Relaxed structures: F-43m CdS(110) on P21/c Pb2O3(10-1)

2 cells of CdS(110) on 1 of Pb2O3(10-1), with [001] along [010]; the film is strained by +2.4% and −3.5% in the plane and +1.1% along its normal. The learned potential PET-MAD placed the film on the substrate, for up to three pairs of terminations. DFT then relaxed up to 6 Å on each side of the interface, with the rest of the substrate held and the rest of the film rigid, and the same atoms of each slab alone.

The strained slab of F-43m CdS(110) alone (22 Cd and 22 S atoms), relaxed in r2SCAN+rVV10:
44
Lattice="5.6587 0 0 0 8.4903 0 0 0 34.56" pbc="T T F"
S 0.2 1.001 6.676
S 0.201 5.247 6.675
Cd 4.768 3.126 7.297
Cd 4.768 7.37 7.296
Cd 1.527 0.999 8.807
Cd 1.527 5.243 8.806
S 2.917 3.121 8.965
S 2.915 7.368 8.964
S 0.113 0.988 10.969
Cd 4.379 3.11 11.046
S 0.115 5.234 10.969
Cd 4.378 7.356 11.046
Cd 1.507 0.978 13.09
S 2.902 3.101 13.088
Cd 1.507 5.223 13.09
S 2.902 7.346 13.088
S 0.073 0.978 15.184
Cd 4.337 3.1 15.186
S 0.073 5.223 15.184
Cd 4.337 7.345 15.186
Cd 1.507 0.978 17.282
S 2.902 3.101 17.28
Cd 1.507 5.223 17.282
S 2.902 7.346 17.28
S 0.073 0.978 19.376
Cd 4.337 3.1 19.378
S 0.073 5.223 19.376
Cd 4.337 7.345 19.378
Cd 1.507 0.978 21.474
S 2.902 3.101 21.472
Cd 1.507 5.223 21.474
S 2.902 7.346 21.472
Cd 4.377 3.111 23.516
Cd 4.377 7.356 23.516
S 0.112 0.989 23.594
S 0.112 5.234 23.594
S 2.914 3.121 25.598
S 2.914 7.366 25.598
Cd 1.526 0.998 25.755
Cd 1.526 5.244 25.755
Cd 4.77 3.125 27.264
Cd 4.77 7.37 27.264
S 0.203 1.001 27.884
S 0.203 5.246 27.884
